Relaxed surfaces of GaMn3V2 (P-3m1)

Miller indices refer to the conventional cell with roughly a = 4.2 Å, c = 5.2 Å. A slab's termination, or an adsorbate's site, needn't be the most stable one. Unless it was free, the lattice is the bulk crystal's, which may come from another functional.

A (10-11) slab (4 Ga, 12 Mn and 8 V atoms, net moment 19.8 μB), relaxed in r2SCAN with the first 12 atoms held:
24
Lattice="4.2448 0 0 2.1224 6.3771 0 0 0 25.1425" pbc="T T F"
V 4.245 0.056 10.344
Ga 2.122 2.139 10.314
V 4.245 4.222 10.284
Mn 2.122 4.268 11.816
Mn 4.245 6.338 11.777
Mn 4.245 2.197 11.855
Ga 4.245 0.02 13.318
V 2.122 2.103 13.288
V 4.245 4.314 13.348
Mn 4.245 2.149 14.82
Mn 2.122 4.219 14.781
Mn 2.122 0.078 14.859
V 2.122 2.327 7.292
Ga 4.245 4.269 7.305
V 2.122 6.19 7.276
Mn 2.122 0.046 8.737
Mn 4.245 2.063 8.707
Mn 2.122 4.31 8.866
Ga 4.245 4.278 16.324
V 2.122 6.346 16.329
V 2.122 2.204 16.367
Mn 2.122 0.062 17.855
Mn 4.245 2.101 17.863
Mn 2.122 4.279 17.897

A (11-20) slab (5 Ga, 15 Mn and 10 V atoms, net moment 24.4 μB), relaxed in r2SCAN:
30
Lattice="5.2109 0 0 0 7.3522 0 0 0 23.0496" pbc="T T F"
Ga 0 0 7.344
Mn 2.605 0 7.303
V 1.65 2.423 7.276
Mn 4.235 2.428 7.282
Mn 0.976 4.924 7.282
V 3.561 4.929 7.276
V 3.539 1.22 9.405
Mn 0.959 1.252 9.43
Ga 0 3.676 9.419
Mn 2.605 3.676 9.354
V 1.672 6.132 9.405
Mn 4.252 6.1 9.43
Ga 0 0 11.525
Mn 2.605 0 11.525
Mn 4.285 2.443 11.525
V 1.699 2.458 11.525
Mn 0.926 4.909 11.525
V 3.512 4.895 11.525
V 3.539 1.22 13.645
Mn 0.959 1.252 13.619
Ga 0 3.676 13.631
V 1.672 6.132 13.645
Mn 4.252 6.1 13.619
Mn 2.605 3.676 13.696
Ga 0 0 15.705
Mn 2.605 0 15.747
V 1.65 2.423 15.774
Mn 4.235 2.428 15.767
Mn 0.976 4.924 15.767
V 3.561 4.929 15.774

A (01-12) slab (5 Ga, 15 Mn and 10 V atoms, net moment 25.7 μB), relaxed in r2SCAN:
30
Lattice="4.2448 0 0 0 9.0116 0 0 0 23.1731" pbc="T T F"
Mn 2.122 1.519 7.299
V 0 2.973 7.341
V 0 6.062 7.272
Ga 0 0.002 7.382
Mn 2.122 4.533 7.358
Mn 2.122 7.468 7.395
V 2.122 0.031 9.395
Mn 0 4.528 9.39
Mn 0 1.504 9.509
Ga 2.122 3.01 9.497
V 2.122 5.969 9.501
Mn 0 7.475 9.468
Mn 2.122 7.531 11.515
Mn 2.122 1.493 11.587
V 0 3.025 11.555
Ga 0 5.998 11.587
V 0 8.972 11.618
Mn 2.122 4.466 11.658
Mn 0 1.481 13.664
Mn 0 4.522 13.705
V 2.122 6.028 13.672
Ga 2.122 8.987 13.676
V 2.122 2.954 13.778
Mn 0 7.469 13.784
V 0 0.012 15.832
Ga 0 2.983 15.791
Mn 2.122 4.529 15.779
Mn 2.122 7.464 15.815
Mn 2.122 1.466 15.875
V 0 5.935 15.901

A (0001) slab (4 Ga, 12 Mn and 8 V atoms, net moment 19.6 μB), relaxed in r2SCAN:
24
Lattice="4.2448 0 0 0 7.3522 0 0 0 24.9819" pbc="T T F"
Ga 0 0.007 7.491
Mn 0 2.544 8.168
Mn 2.122 6.045 8.204
V 2.122 1.167 8.893
V 0 4.966 9.024
Mn 2.122 3.664 9.754
Mn 0 0.009 9.995
V 0 2.454 10.786
V 2.122 6.127 10.835
Mn 2.122 1.216 11.551
Mn 0 4.91 11.564
Ga 2.122 3.666 12.405
Ga 0 0.01 12.577
Mn 0 2.46 13.431
Mn 2.122 6.119 13.418
V 0 4.901 14.147
V 2.122 1.222 14.196
Mn 2.122 3.667 14.987
Mn 0 0.012 15.228
V 2.122 6.062 15.957
V 0 2.51 16.089
Mn 2.122 1.132 16.814
Mn 0 4.983 16.778
Ga 2.122 3.669 17.491

A (01-11) slab (8 Ga, 24 Mn and 16 V atoms, net moment 40.1 μB), relaxed in r2SCAN:
48
Lattice="4.2448 0 0 0 12.7543 0 0 0 26.5755" pbc="T T F"
Mn 0 2.196 7.344
V 2.122 3.656 7.792
V 0 9.843 7.844
Mn 0 4.937 8.35
Mn 2.122 11.3 8.296
Ga 2.122 6.407 8.846
Ga 0 12.742 8.828
Mn 2.122 1.472 9.193
Mn 0 7.818 9.333
V 0 2.788 9.825
V 2.122 9.14 9.763
Mn 0 10.562 10.226
Mn 2.122 4.219 10.29
V 2.122 12.078 10.717
V 0 5.709 10.762
Mn 0 0.644 11.361
Mn 2.122 7.057 11.366
Ga 2.122 2.11 11.777
Ga 0 8.511 11.839
Mn 2.122 9.963 12.205
Mn 0 3.584 12.257
V 2.122 4.916 12.822
V 0 11.276 12.798
Mn 0 6.375 13.308
Mn 2.122 12.737 13.267
V 0 1.442 13.754
V 2.122 7.836 13.777
Mn 2.122 2.774 14.319
Mn 0 9.149 14.371
Ga 2.122 10.6 14.737
Ga 0 4.247 14.798
Mn 2.122 5.713 15.215
Mn 0 12.055 15.209
V 2.122 0.649 15.814
V 0 7.034 15.858
Mn 0 2.138 16.285
Mn 2.122 8.549 16.349
V 2.122 3.569 16.75
V 0 9.972 16.812
Mn 2.122 11.293 17.243
Mn 0 4.885 17.383
Ga 2.122 6.369 17.747
Ga 0 12.704 17.73
Mn 2.122 1.421 18.226
Mn 0 7.812 18.279
V 2.122 9.269 18.732
V 0 2.702 18.783
Mn 2.122 4.161 19.232

A (10-12) slab (5 Ga, 15 Mn and 10 V atoms, net moment 24.8 μB), relaxed in r2SCAN with the first 12 atoms held:
30
Lattice="4.2448 0 0 0 9.0116 0 0 0 25.1758" pbc="T T F"
Ga 2.122 0.014 10.865
Mn 0 4.52 10.865
V 0 1.988 11.531
Mn 2.122 6.485 11.519
V 2.122 4.052 12.325
Mn 0 8.567 12.338
Mn 2.122 1.521 12.991
Ga 0 6.026 12.991
Mn 0 3.486 13.644
V 2.122 8.001 13.657
V 0 1.053 14.451
Mn 2.122 5.568 14.463
V 0 8.153 7.338
Mn 0 5.638 8.045
V 2.122 1.16 8.125
Ga 0 3.043 8.736
Mn 2.122 7.579 8.713
V 2.122 4.942 9.333
Mn 0 0.518 9.361
Mn 2.122 2.53 10.227
V 0 7.062 10.173
Ga 2.122 3.029 15.12
Mn 0 7.509 15.098
Mn 2.122 0.507 15.839
V 0 4.958 15.806
Mn 0 2.457 16.629
V 2.122 7.048 16.604
Ga 0 8.909 17.245
Mn 2.122 4.527 17.282
Mn 0 6.367 17.967

A (11-21) slab (12 Ga, 36 Mn and 24 V atoms, net moment 57.9 μB), relaxed in r2SCAN:
72
Lattice="6.721 0 0 1.3217 12.31 0 0 0 26.3537" pbc="T T F"
Ga 6.726 0.181 7.378
Mn 7.518 9.971 7.599
Mn 3.491 3.851 7.655
V 2.535 1.283 7.95
V 6.602 7.427 7.959
Mn 5.981 4.945 8.292
Mn 3.314 11.056 8.252
V 5.457 2.375 8.574
V 2.774 8.541 8.561
Mn 5.936 12.261 8.822
Mn 1.96 6.091 8.867
Ga 5.357 9.675 9.243
Ga 1.322 3.553 9.286
Mn 4.732 7.126 9.598
Mn 0.741 1.035 9.658
V 3.965 4.721 9.923
V 1.27 10.894 9.874
Mn 3.38 2.194 10.183
Mn 7.402 8.338 10.161
V 6.759 5.84 10.582
V 4.053 11.991 10.571
Mn 3.278 9.538 10.829
Mn 5.986 3.382 10.865
Ga 5.362 0.853 11.219
Ga 2.674 7.014 11.234
Mn 2.063 4.506 11.621
Mn 6.08 10.653 11.583
V 5.322 8.23 11.832
V 1.31 2.084 11.855
Mn 4.708 5.71 12.211
Mn 2.004 11.867 12.187
V 1.373 9.344 12.519
V 4.075 3.189 12.551
Mn 3.31 0.755 12.827
Mn 7.329 6.912 12.825
Ga 6.722 4.395 13.195
Ga 4.02 10.542 13.159
Mn 6.111 1.873 13.527
Mn 3.414 8.025 13.528
V 2.648 5.593 13.835
V 6.667 11.748 13.802
Mn 6.035 9.227 14.143
Mn 2.017 3.071 14.167
V 1.389 0.543 14.499
V 5.42 6.708 14.522
Mn 1.958 10.431 14.733
Mn 4.662 4.284 14.771
Ga 4.058 1.774 15.135
Ga 1.347 7.923 15.12
Mn 0.743 5.4 15.525
Mn 4.756 11.556 15.489
V 6.689 2.946 15.783
V 3.984 9.097 15.772
Mn 6.041 0.433 16.171
Mn 3.34 6.599 16.192
V 6.777 10.217 16.43
V 2.752 4.043 16.48
Mn 1.959 1.592 16.696
Mn 6.01 7.811 16.756
Ga 5.385 5.262 17.11
Ga 2.699 11.384 17.067
Mn 4.806 2.677 17.532
Mn 2.061 8.846 17.486
V 3.964 0.253 17.78
V 1.247 6.397 17.793
Mn 0.707 3.881 18.102
Mn 4.762 9.992 18.062
V 0.165 1.344 18.403
V 4.14 7.51 18.394
Mn 7.252 11.086 18.699
Mn 3.225 4.966 18.755
Ga 2.695 2.446 18.975

A (20-21) slab (12 Ga, 36 Mn and 24 V atoms, net moment 59.6 μB), relaxed in r2SCAN:
72
Lattice="4.2448 0 0 0 22.1025 0 0 0 24.9603" pbc="T T F"
Mn 0 2.352 7.246
V 2.122 6.637 7.644
V 0 17.663 7.639
Mn 2.122 0.45 7.802
Mn 0 11.342 7.825
Ga 0 4.861 8.184
Ga 2.122 15.937 8.165
Mn 0 20.344 8.349
Mn 2.122 9.272 8.399
V 0 14.047 8.616
V 2.122 2.973 8.651
Mn 0 7.32 9.004
Mn 2.122 18.399 9.001
V 2.122 11.788 9.243
V 0 0.751 9.265
Mn 2.122 5.394 9.655
Mn 0 16.421 9.653
Ga 0 9.77 9.92
Ga 2.122 20.874 9.876
Mn 2.122 14.269 10.127
Mn 0 3.21 10.169
V 2.122 7.811 10.487
V 0 18.877 10.472
Mn 2.122 1.253 10.727
Mn 0 12.311 10.683
V 0 5.682 11.039
V 2.122 16.754 11.039
Mn 2.122 10.321 11.341
Mn 0 21.355 11.352
Ga 2.122 3.7 11.633
Ga 0 14.742 11.651
Mn 0 8.114 11.893
Mn 2.122 19.193 11.875
V 0 1.693 12.217
V 2.122 12.755 12.21
Mn 2.122 6.145 12.484
Mn 0 17.204 12.476
V 2.122 21.655 12.743
V 0 10.593 12.75
Mn 0 4.155 13.085
Mn 2.122 15.234 13.067
Ga 2.122 8.606 13.309
Ga 0 19.649 13.327
Mn 2.122 1.993 13.608
Mn 0 13.027 13.619
V 0 6.594 13.921
V 2.122 17.667 13.921
Mn 0 22.095 14.233
Mn 2.122 11.037 14.277
V 2.122 4.471 14.488
V 0 15.538 14.473
Mn 0 9.08 14.833
Mn 2.122 20.138 14.792
Ga 2.122 13.578 15.04
Ga 0 2.474 15.084
Mn 2.122 6.927 15.307
Mn 0 17.954 15.305
V 2.122 0.494 15.696
V 0 11.56 15.717
Mn 0 4.949 15.959
Mn 2.122 16.028 15.956
V 2.122 9.301 16.344
V 0 20.375 16.31
Mn 2.122 3.004 16.612
Mn 0 14.076 16.561
Ga 0 7.411 16.795
Ga 2.122 18.487 16.776
Mn 2.122 12.006 17.136
Mn 0 0.795 17.158
V 2.122 5.686 17.322
V 0 16.712 17.317
Mn 2.122 20.996 17.714
